Relaxed structures from a DFT study of an O vacancy near the interface of amorphous Al2O3 on amorphous SiO2

They can include metastable forms and reference structures, such as a clean host or a free molecule. Learned potentials proposed many of the starting structures, and made any amorphous part.

A periodic cell (Al52O147Si35, charge +2), relaxed in r2SCAN:
234
Lattice="11 0 0 0 11 0 0 0 24.3453" pbc="T T T"
Al 5.473 1.012 0.095
Al 2.55 2.857 0.1
Si 7.067 7.397 0.141
Al 2.237 8.416 0.097
O 2.789 6.41 0.246
O 1.082 1.92 0.335
O 4.056 8.765 0.347
Si 8.901 5.166 0.426
O 4.133 2.11 0.476
Al 5.994 4.843 0.602
Al 10.614 2.845 0.823
O 2.181 10.285 0.801
Al 0.586 0.264 0.856
O 8.056 8.371 1.003
O 9.757 1.393 1.248
O 7.658 4.365 1.159
O 6.068 6.582 1.197
Al 9.781 7.785 1.245
Al 3.818 10.184 1.473
O 5.251 0.162 1.691
O 2.653 3.616 1.747
O 9.576 6.052 1.674
O 1.523 7.966 1.731
Al 2.377 6.375 1.982
O 5.458 4.05 2.05
Al 4.198 2.901 2.166
O 10.98 3.597 2.377
Al 8.598 1.229 2.53
O 0.504 10.721 2.618
Al 7.777 9.044 2.705
O 7.634 10.774 2.782
O 9.571 8.528 2.906
Al 1.579 9.331 2.859
O 7.153 2.209 3.032
Al 7.137 4.055 3.003
Al 10.318 5.117 3.041
Al 5.56 6.734 2.981
O 1.317 5.532 3.111
O 3.741 6.552 3.15
O 3.276 9.824 3.137
Al 5.995 0.797 3.235
Al 1.577 3.65 3.187
O 6.425 8.194 3.333
O 4.444 1.899 3.592
O 8.771 4.382 3.678
O 1.624 1.967 3.929
Al 0.31 0.823 3.982
O 9.633 1.383 3.963
O 6.306 5.439 3.956
O 2.88 4.001 4.368
O 10.24 6.222 4.406
Al 10.359 7.927 4.409
O 1.068 8.499 4.367
O 5.593 10.735 4.607
Al 2.948 5.729 4.702
Al 3.947 10.181 4.744
Al 3.194 2.264 4.953
Al 9.381 2.4 5.38
O 10.755 3.489 5.43
Al 9.113 5.169 5.385
O 0.277 10.837 5.464
O 3.011 0.434 5.574
O 3.554 8.672 5.616
O 4.344 5.75 5.75
Al 6.186 5.903 5.763
O 7.94 6.432 5.775
O 9.745 8.56 5.891
O 8.278 3.617 6
Al 1.845 8.254 5.953
O 1.866 6.532 6.183
O 7.862 9.924 6.162
Al 6.425 10.93 6.195
Al 9.639 10.379 6.348
O 6.467 1.588 6.475
Al 7.919 8.096 6.461
Al 1.616 0.069 6.59
O 3.48 2.916 6.632
O 9.483 1.194 6.653
O 6.106 7.513 6.695
Al 7.024 3.071 7.045
O 6.023 4.515 6.966
O 10.02 5.452 6.978
Al 4.609 8.338 7.008
Al 10.881 3.939 7.1
Al 4.255 4.554 7.16
O 5.394 9.943 7.171
O 1.639 9.418 7.359
O 1.248 1.382 7.675
O 1.492 4.195 7.656
Al 1.796 5.893 8.013
O 10.017 10.395 8.126
Al 2.477 2.764 8.189
O 3.585 5.949 8.23
O 8.561 7.984 8.248
Al 10.473 1.212 8.272
Al 9.647 6.544 8.282
O 10.05 3.004 8.39
O 3.895 8.736 8.602
O 0.345 6.8 8.727
O 7.285 3.072 8.841
O 4.132 3.611 8.884
Al 5.6 9.688 8.922
O 8.425 5.523 9.132
Al 2.311 9.286 9.074
Al 8.804 9.578 9.132
O 7.254 10.421 9.159
Al 8.866 3.769 9.483
Al 5.747 3.537 9.608
O 5.025 0.221 9.661
Al 7.012 6.492 9.688
O 6.09 8.098 9.752
O 1.931 2.645 9.893
O 5.72 5.266 9.92
O 1.908 5.383 9.947
Al 3.825 5.371 10.006
O 2.392 10.752 10.04
O 10.865 0.94 10.116
Al 6.692 0.699 10.384
O 1.868 8.079 10.449
Al 0.65 6.641 10.553
O 8.337 1.327 10.719
Al 1.565 1.199 10.814
O 9.988 4.124 10.844
O 9.344 9.871 10.762
O 5.852 2.447 11.003
O 10.071 7.251 11.023
Si 9.622 0.409 11.095
Al 1.576 3.959 11.125
Al 4.048 10.839 11.056
O 4.122 6.763 11.243
O 7.432 6.928 11.359
Al 5.694 7.851 11.516
O 3.347 4.139 11.588
Si 3.022 7.923 11.627
O 4.069 9.146 11.566
O 7.693 3.955 11.861
O 5.96 10.947 11.877
O 3.071 0.869 12.095
Si 8.89 7.14 12.126
O 0.976 2.471 12.169
O 0.99 5.498 12.152
Si 9.232 4.315 12.283
Si 6.455 3.09 12.418
O 10.167 0.685 12.6
O 9.197 5.769 12.943
O 2.241 7.612 12.992
O 5.401 4.093 13.134
O 5.997 8.25 13.147
Si 3.776 4.061 13.168
O 8.653 8.313 13.205
Si 10.788 2.044 13.251
Si 6.25 0.366 13.435
O 6.878 1.875 13.385
O 9.759 3.267 13.363
Si 1.679 6.149 13.506
Si 3.355 1.092 13.714
O 3.33 2.693 13.921
O 2.973 5.251 13.927
Si 7.275 8.698 14.005
O 4.783 0.462 14.108
O 7.229 10.335 14.171
O 2.257 0.262 14.527
O 0.601 6.347 14.658
O 0.21 1.753 14.762
O 7.262 7.985 15.435
Si 1.086 0.666 15.578
O 0.232 10.396 16.024
Si 10.969 6.531 16.146
O 9.758 5.493 16.435
O 10.381 8.023 16.357
O 1.753 1.328 16.857
Si 6.911 7.95 17.006
O 1.168 6.267 17.182
Si 10.694 9.385 17.17
O 5.437 7.339 17.259
O 7.023 9.509 17.52
O 8.147 1.26 17.642
O 1.719 3.75 17.687
O 7.832 6.814 17.695
Si 8.866 5.584 17.803
O 3.214 8.354 17.903
O 8.221 4.084 18.022
O 9.452 10.03 17.955
Si 1.873 2.231 18.168
Si 1.898 5.265 18.204
O 3.455 5.711 18.188
Si 7.996 10.674 18.154
Si 4.227 7.142 18.282
O 0.732 9.067 18.346
Si 8.035 2.584 18.64
O 3.326 1.993 18.844
O 9.84 6.105 18.995
Si 2.196 9.02 18.96
O 0.783 1.733 19.284
O 6.565 2.368 19.326
O 2.653 10.508 19.309
O 1.206 5.307 19.68
O 7.429 10.885 19.678
Si 3.385 0.788 19.929
O 9.115 2.431 19.867
O 4.661 7.269 19.86
O 4.898 0.408 20.204
Si 6.381 1.013 20.216
Si 10.757 5.749 20.276
O 2.247 8.09 20.293
Si 0.874 1.37 20.878
Si 3.576 7.545 21.041
O 9.842 4.679 21.054
O 2.473 1.248 21.223
Si 9.645 3.124 21.238
O 0.117 0.034 21.369
O 0.033 6.802 21.439
O 0.096 2.538 21.68
O 6.58 1.385 21.762
O 3.314 6.258 21.974
O 4.154 8.725 21.992
O 9.873 8.941 22.102
O 8.58 2.89 22.438
Si 10.129 10.466 22.533
O 8.746 0.281 22.642
Si 10.982 7.87 22.62
Si 7.777 1.544 22.815
O 1.473 8.414 22.93
O 2.465 4.104 23.296
Si 3.375 5.42 23.345
Si 4.934 9.145 23.299
O 6.29 8.257 23.409
O 5.084 10.711 23.407
O 4.908 4.984 23.662
O 7.977 6.192 23.856
O 10.738 10.379 24.025
O 10.473 7.378 24.09
O 10.002 4.175 24.239
O 7.048 1.672 24.258

A periodic cell (Al52O147Si35, charge +1, net moment 1 μB), relaxed in r2SCAN:
234
Lattice="11 0 0 0 11 0 0 0 24.3453" pbc="T T T"
Al 5.413 1.03 0.166
Al 2.328 8.07 0.163
Al 2.568 2.929 0.259
O 2.962 6.25 0.282
Si 7.032 7.472 0.276
O 4.068 8.71 0.31
Si 9.18 5.426 0.38
Al 6.309 4.944 0.525
O 1.157 1.971 0.599
O 4.118 2.154 0.648
Al 0.679 0.221 0.865
Al 10.597 2.846 0.94
O 2.171 10.112 0.943
O 7.916 4.473 1.243
O 8.043 8.343 1.201
O 9.719 1.381 1.27
O 6.007 6.649 1.29
Al 9.846 7.923 1.439
Al 3.838 10.054 1.54
O 5.236 0.098 1.716
O 9.714 6.15 1.833
O 1.757 7.69 1.8
O 2.737 3.882 1.87
O 5.632 4.107 1.967
Al 2.511 6.045 2.057
Al 4.308 3.058 2.237
O 0.016 3.618 2.484
Al 8.608 1.16 2.581
O 0.499 10.64 2.607
Al 1.608 9.2 2.744
Al 7.701 8.991 2.939
O 7.585 10.742 2.873
O 7.187 2.184 3.046
Al 7.251 4.04 2.95
Al 5.558 6.638 3.067
Al 10.338 5.131 3.154
O 9.395 8.537 3.241
O 3.334 9.654 3.192
Al 5.986 0.764 3.255
O 3.794 6.36 3.278
Al 1.567 3.595 3.375
O 1.387 5.476 3.39
O 6.322 8.132 3.541
O 4.533 1.949 3.605
O 8.8 4.376 3.791
O 1.72 1.842 3.854
Al 0.368 0.724 3.961
O 9.695 1.321 3.977
O 6.325 5.353 4.063
O 1.095 8.432 4.269
O 10.192 6.226 4.514
Al 10.39 7.921 4.536
O 2.901 3.885 4.564
O 5.597 10.656 4.637
Al 2.805 5.695 4.786
Al 3.992 9.899 4.831
Al 3.237 2.069 4.917
Al 9.521 2.329 5.403
O 10.98 3.299 5.428
Al 8.991 5.245 5.423
O 0.397 10.81 5.482
O 3.1 0.286 5.552
Al 6.127 5.754 5.844
O 3.489 8.504 5.823
O 4.223 5.645 5.923
O 7.84 6.538 5.922
O 8.195 9.661 5.897
Al 1.494 8.281 6.027
Al 6.719 10.725 6.03
O 8.439 3.557 6.081
O 1.766 6.528 6.216
O 10.515 8.447 6.22
Al 9.867 10.217 6.423
O 6.704 1.345 6.491
Al 1.725 0.06 6.616
O 9.57 1.093 6.672
O 3.494 2.585 6.681
O 6.006 4.171 6.731
Al 7.351 8.145 6.73
Al 4.27 4.156 6.913
O 10.046 5.412 6.924
Al 7.158 2.878 7.014
Al 10.957 3.93 7.034
O 6.054 9.475 7.071
O 5.909 7.052 7.163
Al 4.25 7.717 7.292
O 1.643 9.48 7.453
O 1.595 4.223 7.589
O 1.268 1.361 7.701
Al 1.732 5.957 7.991
Al 9.627 6.651 8.077
Al 2.428 2.734 8.185
O 10.046 10.364 8.22
Al 10.497 1.198 8.281
O 3.41 6.502 8.342
O 8.421 8.033 8.3
O 10.12 3.022 8.358
O 3.982 9.044 8.517
O 4.11 3.862 8.746
O 0.273 6.814 8.715
O 7.309 3.135 8.803
Al 5.651 9.742 8.798
O 8.438 5.608 9
Al 2.363 9.375 9.081
Al 8.798 9.619 9.209
O 7.289 10.511 9.168
Al 8.916 3.888 9.362
O 5.053 0.311 9.549
Al 5.764 3.698 9.524
Al 7.049 6.666 9.518
O 6.062 8.214 9.744
O 5.725 5.429 9.797
O 1.974 2.683 9.892
O 1.907 5.412 9.895
Al 3.824 5.568 9.9
O 2.407 10.836 10.041
O 10.861 0.992 10.143
Al 6.691 0.792 10.324
O 1.892 8.131 10.411
Al 0.635 6.7 10.511
Al 1.572 1.251 10.827
O 8.319 1.403 10.751
O 9.943 4.202 10.792
O 9.308 9.943 10.838
O 5.819 2.585 10.923
Al 4.081 10.921 10.979
Si 9.601 0.487 11.124
Al 1.619 4.022 11.099
O 10.115 7.374 11.052
O 4.125 6.839 11.237
O 7.471 7.021 11.252
Al 5.716 7.888 11.466
O 4.051 9.238 11.548
O 3.357 4.199 11.573
Si 3.026 8.007 11.614
O 5.907 0.051 11.812
O 7.658 4.045 11.868
O 3.102 0.954 12.05
O 0.998 5.561 12.104
Si 8.894 7.216 12.088
O 0.982 2.541 12.162
Si 9.204 4.384 12.237
Si 6.417 3.169 12.37
O 10.16 0.766 12.623
O 9.188 5.838 12.897
O 2.238 7.676 12.973
O 5.381 4.157 13.134
O 5.982 8.268 13.11
Si 10.789 2.128 13.248
Si 3.759 4.116 13.152
O 8.627 8.352 13.204
O 6.827 1.937 13.327
O 9.764 3.355 13.328
Si 6.211 0.427 13.38
Si 1.668 6.211 13.466
Si 3.341 1.146 13.672
O 3.318 2.744 13.912
O 2.947 5.302 13.912
Si 7.242 8.741 13.976
O 4.758 0.502 14.088
O 7.186 10.383 14.105
O 2.211 0.304 14.44
O 0.581 6.406 14.613
O 0.194 1.818 14.767
O 7.209 8.045 15.421
Si 1.1 0.725 15.551
Si 10.971 6.548 16.113
O 0.272 10.473 16.103
O 9.736 5.528 16.374
O 10.443 8.057 16.373
O 1.872 1.428 16.753
Si 6.89 7.947 16.997
O 1.164 6.191 17.123
Si 10.721 9.417 17.208
O 5.429 7.292 17.257
O 7 9.492 17.549
O 8.136 1.242 17.639
Si 8.826 5.537 17.73
O 7.847 6.82 17.66
O 1.523 3.713 17.855
O 8.125 4.054 17.869
O 3.103 8.113 17.872
O 9.434 10.013 17.961
O 3.466 5.55 18.132
Si 1.803 2.17 18.169
Si 1.87 5.242 18.21
Si 7.979 10.664 18.169
Si 4.211 6.998 18.253
O 0.732 9.081 18.41
Si 7.99 2.595 18.593
O 3.219 1.996 18.936
Si 2.233 8.949 18.934
O 9.771 5.883 18.994
O 2.886 10.408 18.996
O 0.678 1.458 19.119
O 6.525 2.364 19.282
O 1.25 5.513 19.691
O 7.395 10.896 19.681
O 9.076 2.567 19.817
O 4.639 7.16 19.827
Si 3.346 0.672 19.87
Si 6.355 1.038 20.222
O 4.864 0.456 20.266
Si 10.748 5.755 20.271
O 2.317 8.181 20.369
Si 0.7 1.047 20.71
O 2.275 0.821 21.099
Si 3.634 7.517 21.056
O 10.77 10.771 21.058
Si 9.697 3.067 21.238
O 10.119 4.597 21.186
O 10.78 6.99 21.281
O 0.066 2.262 21.562
O 6.61 1.441 21.742
O 3.383 6.244 22.016
O 4.272 8.686 21.98
O 8.645 2.855 22.451
Si 10.078 10.46 22.52
O 9.725 8.891 22.584
O 8.676 0.235 22.733
Si 10.753 7.651 22.744
Si 7.767 1.552 22.85
O 1.24 8.059 23.202
O 2.647 4.015 23.299
Si 3.567 5.331 23.348
Si 4.955 9.192 23.32
O 4.981 10.773 23.421
O 6.366 8.418 23.53
O 5.109 4.958 23.63
O 0.092 10.811 23.679
O 7.741 6.138 23.969
O 10.076 6.805 23.997
O 6.976 1.712 24.254
O 10.131 4.199 24.31

A periodic cell (Al52O147Si35, charge +1, net moment 1 μB), relaxed in r2SCAN:
234
Lattice="11 0 0 0 11 0 0 0 24.3453" pbc="T T T"
Al 2.388 8.374 0.046
Al 5.371 1 0.129
Al 2.506 2.903 0.131
O 2.867 6.344 0.193
Si 7.137 7.426 0.293
O 1.056 1.946 0.376
Si 8.922 5.164 0.449
O 4.193 8.695 0.379
O 4.075 2.146 0.508
Al 6.017 4.824 0.577
O 2.373 10.279 0.583
Al 0.874 0.203 0.729
Al 10.526 2.806 0.846
O 9.455 1.525 1.166
O 7.667 4.354 1.157
O 6.061 6.547 1.2
Al 9.849 7.768 1.287
O 8.092 8.299 1.316
Al 3.821 10.038 1.579
O 5.152 0.172 1.73
O 9.581 6.037 1.695
O 1.784 7.958 1.677
O 2.634 3.705 1.762
Al 2.368 6.289 1.931
O 5.443 4.09 2.052
Al 4.172 2.946 2.171
O 10.929 3.537 2.406
Al 8.499 1.24 2.538
O 0.635 10.813 2.479
O 10.458 8.527 2.713
O 7.503 10.803 2.821
Al 5.424 6.709 2.94
Al 1.296 9.165 2.882
Al 7.127 4.084 3.003
Al 10.319 5.113 3.045
O 1.206 5.527 3.026
Al 7.449 9.053 2.969
O 7.085 2.245 3.097
O 5.869 8.363 3.143
Al 1.522 3.659 3.199
O 3.665 6.416 3.171
O 3.088 9.799 3.16
Al 5.916 0.836 3.261
O 4.406 1.964 3.611
O 8.757 4.367 3.699
Al 0.322 0.816 3.886
O 9.625 1.35 3.921
O 1.62 1.974 3.922
O 6.325 5.528 3.941
O 2.775 4.02 4.429
O 10.193 6.225 4.415
Al 10.373 7.927 4.392
O 1.11 8.442 4.509
O 5.511 10.764 4.636
Al 3.865 10.151 4.694
Al 2.954 5.722 4.758
Al 3.154 2.267 4.961
Al 9.4 2.401 5.322
O 10.779 3.486 5.396
Al 9.114 5.16 5.391
O 0.267 10.838 5.397
O 2.993 0.432 5.576
O 3.565 8.67 5.653
O 4.368 5.703 5.767
Al 6.195 5.914 5.766
O 7.95 6.392 5.86
O 9.743 8.572 5.886
O 8.315 3.601 6.022
Al 1.882 8.219 6.033
O 1.904 6.494 6.247
O 7.849 9.966 6.18
Al 6.394 10.951 6.196
Al 9.631 10.398 6.302
Al 7.942 8.12 6.39
O 6.453 1.6 6.517
Al 1.588 0.052 6.552
O 9.508 1.212 6.621
O 3.5 2.9 6.647
O 6.111 7.557 6.623
O 6.057 4.518 6.992
O 10.064 5.434 6.966
Al 4.644 8.391 7.006
Al 7.054 3.071 7.058
Al 10.91 3.917 7.067
Al 4.288 4.523 7.177
O 5.416 9.971 7.226
O 1.635 9.421 7.388
O 1.255 1.36 7.667
O 1.506 4.16 7.674
Al 1.818 5.853 8.037
O 10.014 10.411 8.094
Al 10.48 1.21 8.244
Al 2.492 2.729 8.188
Al 9.661 6.556 8.227
O 8.573 7.991 8.228
O 3.608 5.9 8.259
O 10.082 3.001 8.38
O 3.91 8.717 8.613
O 0.356 6.771 8.738
O 7.33 3.066 8.863
O 4.171 3.575 8.913
Al 5.622 9.675 8.957
O 8.456 5.536 9.111
Al 2.327 9.275 9.079
Al 8.824 9.574 9.105
O 7.268 10.4 9.217
Al 8.908 3.796 9.44
Al 5.788 3.511 9.631
O 5.034 0.196 9.707
Al 7.041 6.479 9.686
O 6.101 8.068 9.764
O 1.958 2.614 9.9
O 5.758 5.242 9.943
Al 3.857 5.329 10.012
O 1.924 5.351 9.967
O 10.864 0.94 10.107
O 2.397 10.724 10.073
Al 6.698 0.666 10.438
O 1.888 8.048 10.45
Al 0.661 6.614 10.553
O 9.403 9.834 10.732
Al 1.562 1.174 10.814
O 8.334 1.272 10.805
O 9.955 4.102 10.854
O 5.873 2.424 11.035
Si 9.644 0.371 11.096
Al 1.603 3.928 11.135
O 10.106 7.231 11.061
Al 4.048 10.806 11.088
O 4.14 6.724 11.254
O 7.461 6.903 11.365
Al 5.712 7.808 11.524
O 3.36 4.101 11.619
Si 3.038 7.884 11.627
O 4.083 9.108 11.581
O 7.673 3.953 11.946
O 5.947 10.919 11.925
O 3.077 0.834 12.13
Si 8.915 7.112 12.141
O 0.988 2.448 12.172
O 0.996 5.457 12.167
Si 9.224 4.286 12.303
Si 6.451 3.06 12.464
O 10.222 0.631 12.597
O 9.218 5.743 12.966
O 2.256 7.573 12.993
Si 3.763 4.018 13.203
O 5.385 4.046 13.189
O 6.015 8.21 13.156
O 8.669 8.294 13.212
Si 10.804 2.006 13.251
O 6.869 1.843 13.434
O 9.769 3.223 13.364
Si 6.244 0.336 13.478
Si 1.678 6.119 13.515
Si 3.352 1.051 13.747
O 3.31 2.652 13.958
O 2.96 5.211 13.958
Si 7.29 8.667 14.012
O 4.78 0.43 14.161
O 7.23 10.3 14.2
O 2.254 0.212 14.555
O 0.606 6.353 14.669
O 0.214 1.716 14.767
O 7.291 7.946 15.439
Si 1.101 0.659 15.609
O 0.258 10.413 16.133
Si 10.981 6.542 16.16
O 9.773 5.499 16.445
O 10.395 8.035 16.381
O 1.806 1.381 16.834
Si 6.929 7.932 17.007
O 1.181 6.291 17.195
O 5.446 7.332 17.237
Si 10.714 9.368 17.244
O 7.054 9.494 17.511
O 8.199 1.236 17.666
O 1.71 3.784 17.685
O 7.834 6.793 17.71
Si 8.878 5.569 17.812
O 3.233 8.345 17.91
O 8.237 4.064 18.008
O 9.467 9.993 18.037
Si 1.873 2.266 18.163
Si 1.899 5.288 18.226
O 3.462 5.715 18.209
Si 8.011 10.655 18.183
Si 4.252 7.138 18.282
O 0.748 9.004 18.413
Si 8.044 2.572 18.648
O 3.31 2.042 18.874
O 9.841 6.085 19.009
Si 2.236 9.021 18.981
O 0.755 1.76 19.241
O 2.662 10.541 19.217
O 6.549 2.349 19.269
O 1.205 5.328 19.698
O 7.394 10.872 19.68
O 4.73 7.268 19.842
Si 3.361 0.801 19.921
O 9.083 2.457 19.907
O 4.872 0.428 20.214
Si 6.362 1.024 20.209
Si 10.753 5.761 20.307
O 2.361 8.152 20.343
Si 0.817 1.379 20.835
O 9.835 4.699 21.095
Si 3.676 7.527 21.058
O 2.407 1.198 21.197
O 10.977 0.075 21.257
Si 9.628 3.142 21.284
O 0.03 6.846 21.432
O 6.586 1.447 21.726
O 0.099 2.563 21.665
O 3.364 6.2 21.913
O 4.328 8.61 22.065
O 9.893 8.968 22.135
O 8.586 2.878 22.491
Si 10.089 10.516 22.513
Si 0.009 7.897 22.643
O 8.667 0.26 22.679
Si 7.726 1.554 22.854
O 1.521 8.387 22.928
O 2.502 4.067 23.243
Si 3.434 5.369 23.294
Si 5.064 9.143 23.366
O 5.121 10.717 23.377
O 4.968 4.929 23.601
O 6.486 8.381 23.552
O 8.023 6.246 23.924
O 10.814 10.535 23.94
O 10.494 7.411 24.102
O 6.912 1.726 24.239
O 10.037 4.197 24.246

A periodic cell (Al52O147Si35), relaxed in r2SCAN:
234
Lattice="11 0 0 0 11 0 0 0 24.3453" pbc="T T T"
O 10.073 4.089 0.008
Al 5.39 0.971 0.164
Al 2.317 8.002 0.176
Al 2.567 2.884 0.268
Si 9.25 5.45 0.301
O 2.98 6.17 0.258
O 4.043 8.69 0.283
Si 7.093 7.552 0.396
Al 6.326 5.022 0.542
O 1.156 1.923 0.615
O 4.139 2.141 0.659
Al 0.638 0.166 0.859
O 2.083 10.016 0.902
Al 10.588 2.781 0.972
O 7.907 4.512 1.234
O 9.69 1.328 1.292
O 6.018 6.705 1.351
O 8.07 8.377 1.397
Al 3.732 9.987 1.559
O 5.16 0.037 1.718
O 9.781 6.204 1.74
Al 9.913 8.083 1.821
O 2.738 3.852 1.881
O 1.994 7.621 1.868
O 5.618 4.157 1.976
Al 2.577 5.954 2.054
Al 4.326 3.061 2.229
O 0.02 3.587 2.492
Al 8.569 1.149 2.596
O 0.508 10.713 2.627
Al 1.359 9.086 2.664
Al 7.271 4.053 2.915
O 7.512 10.758 2.917
O 7.151 2.196 3.02
Al 10.364 5.154 3.072
Al 5.566 6.62 3.113
Al 7.598 9.013 3.088
Al 5.94 0.768 3.232
O 3.207 9.655 3.203
O 3.837 6.248 3.314
Al 1.546 3.561 3.408
O 1.413 5.432 3.392
O 4.508 1.945 3.605
O 9.23 8.589 3.572
O 6.211 8.149 3.673
O 8.834 4.37 3.753
O 1.692 1.818 3.916
Al 0.325 0.72 3.994
O 9.648 1.324 4.002
O 6.393 5.356 4.085
O 10.202 6.236 4.441
O 1.025 8.489 4.408
O 2.887 3.827 4.597
Al 10.351 7.91 4.718
O 5.537 10.716 4.665
Al 2.862 5.612 4.78
Al 3.946 9.939 4.762
Al 3.217 2.046 4.94
Al 9.519 2.365 5.4
O 0.014 3.266 5.423
Al 8.995 5.266 5.363
O 0.253 10.782 5.528
O 3.027 0.263 5.577
O 3.601 8.53 5.818
O 4.273 5.56 5.913
Al 6.152 5.754 5.862
O 7.873 6.582 5.915
Al 1.81 8.231 5.969
O 8.071 9.768 5.964
O 8.443 3.592 6.065
Al 6.586 10.788 6.101
O 1.827 6.495 6.163
O 10.182 8.302 6.438
Al 9.741 10.271 6.475
Al 1.629 0.016 6.609
O 6.603 1.386 6.628
O 9.477 1.164 6.716
O 3.529 2.562 6.738
Al 7.351 8.192 6.706
O 6.073 4.189 6.771
O 10.116 5.463 6.813
Al 4.344 4.121 6.945
Al 0.009 3.999 6.978
Al 7.211 2.899 7.064
O 5.931 9.476 7.115
O 5.96 7.068 7.181
Al 4.418 7.956 7.355
O 1.633 9.405 7.407
O 1.648 4.25 7.566
O 1.226 1.346 7.685
Al 9.758 6.91 7.77
Al 1.813 5.993 7.96
Al 2.379 2.71 8.145
O 10.014 10.422 8.245
Al 10.456 1.275 8.288
O 10.181 3.121 8.325
O 3.459 6.682 8.268
O 8.338 8.143 8.333
O 3.958 9.199 8.581
O 0.339 6.826 8.658
O 7.393 3.245 8.841
O 4.217 4.013 8.781
O 8.555 5.772 8.814
Al 5.633 9.869 8.87
Al 2.309 9.399 9.092
Al 8.986 4.095 9.236
Al 8.737 9.712 9.232
O 7.253 10.647 9.178
Al 7.198 6.831 9.365
O 5.009 0.424 9.597
Al 5.867 3.835 9.583
Al 3.941 5.724 9.739
O 6.063 8.304 9.731
O 5.849 5.586 9.771
O 1.999 2.705 9.861
O 2.042 5.457 9.858
O 2.325 10.872 10.04
O 10.798 1.077 10.141
Al 6.641 0.9 10.393
O 1.917 8.141 10.402
Al 0.679 6.724 10.454
Al 1.524 1.3 10.824
O 9.793 4.269 10.783
O 8.262 1.442 10.87
O 9.277 10.002 10.851
O 5.852 2.691 10.973
Al 4.019 10.958 10.994
Al 1.729 4.06 11.075
O 7.591 7.099 11.148
O 10.224 7.466 11.063
Si 9.565 0.546 11.153
O 4.168 6.876 11.188
Al 5.823 7.775 11.409
Si 3.054 8.027 11.611
O 3.979 9.311 11.596
O 3.363 4.106 11.697
O 5.853 0.097 11.834
O 1.018 5.56 12.036
O 3.052 0.99 12.066
O 0.965 2.591 12.128
O 7.573 4.159 12.11
Si 8.977 7.286 12.053
Si 9.154 4.441 12.263
Si 6.372 3.196 12.491
O 10.183 0.801 12.632
O 9.237 5.915 12.879
O 2.278 7.632 12.959
O 6.009 8.2 13.05
Si 10.798 2.18 13.24
O 8.644 8.402 13.181
O 9.783 3.412 13.325
Si 3.683 4.044 13.273
O 5.303 4.096 13.314
Si 6.152 0.416 13.408
O 6.778 1.92 13.396
Si 1.643 6.194 13.433
Si 3.274 1.101 13.698
Si 7.237 8.716 13.944
O 3.221 2.679 14.037
O 2.851 5.25 13.983
O 4.695 0.463 14.112
O 7.119 10.349 14.11
O 2.135 0.217 14.412
O 0.526 6.441 14.544
O 0.203 1.841 14.759
O 7.204 8 15.383
Si 1.054 0.691 15.531
Si 10.963 6.519 16.066
O 0.19 10.47 16.106
O 9.723 5.501 16.312
O 10.458 8.022 16.399
O 1.879 1.351 16.726
O 1.178 6.105 17.028
Si 6.89 7.897 16.962
O 5.425 7.25 17.22
Si 10.723 9.387 17.23
O 7.013 9.44 17.521
O 8.161 1.182 17.629
O 7.84 6.762 17.622
Si 8.828 5.482 17.678
O 1.505 3.64 17.805
O 8.133 3.995 17.808
O 3.089 8.021 17.859
O 9.436 9.941 18.013
Si 1.788 2.101 18.139
Si 1.876 5.172 18.136
O 3.477 5.467 18.055
Si 4.214 6.917 18.218
Si 7.981 10.609 18.17
O 0.774 9.077 18.407
Si 8.005 2.55 18.566
O 3.198 1.954 18.919
O 9.785 5.81 18.932
Si 2.277 8.91 18.925
O 2.966 10.356 18.923
O 0.664 1.367 19.073
O 6.535 2.324 19.242
O 1.269 5.467 19.613
O 7.372 10.851 19.666
Si 3.347 0.62 19.837
O 9.085 2.554 19.791
O 4.653 7.059 19.786
Si 6.355 1.015 20.208
Si 10.772 5.726 20.211
O 4.861 0.451 20.265
O 2.404 8.192 20.38
Si 0.679 0.968 20.672
O 2.253 0.71 21.045
Si 3.698 7.457 21.049
O 10.731 10.712 21.036
O 10.843 7.029 21.122
Si 9.724 3.039 21.218
O 10.152 4.574 21.151
O 0.098 2.227 21.494
O 6.625 1.437 21.715
O 3.395 6.174 21.981
O 4.438 8.563 21.974
O 8.69 2.767 22.433
Si 10.06 10.379 22.512
O 9.764 8.8 22.611
O 8.634 0.13 22.692
Si 10.792 7.537 22.667
Si 7.777 1.481 22.837
O 1.261 7.966 23.183
O 2.714 3.936 23.283
Si 3.599 5.28 23.329
Si 4.977 9.178 23.341
O 4.921 10.765 23.373
O 5.157 4.976 23.617
O 0.058 10.837 23.644
O 10.158 6.452 23.654
O 6.433 8.549 23.686
O 7.766 6.246 24.031
O 6.975 1.613 24.239
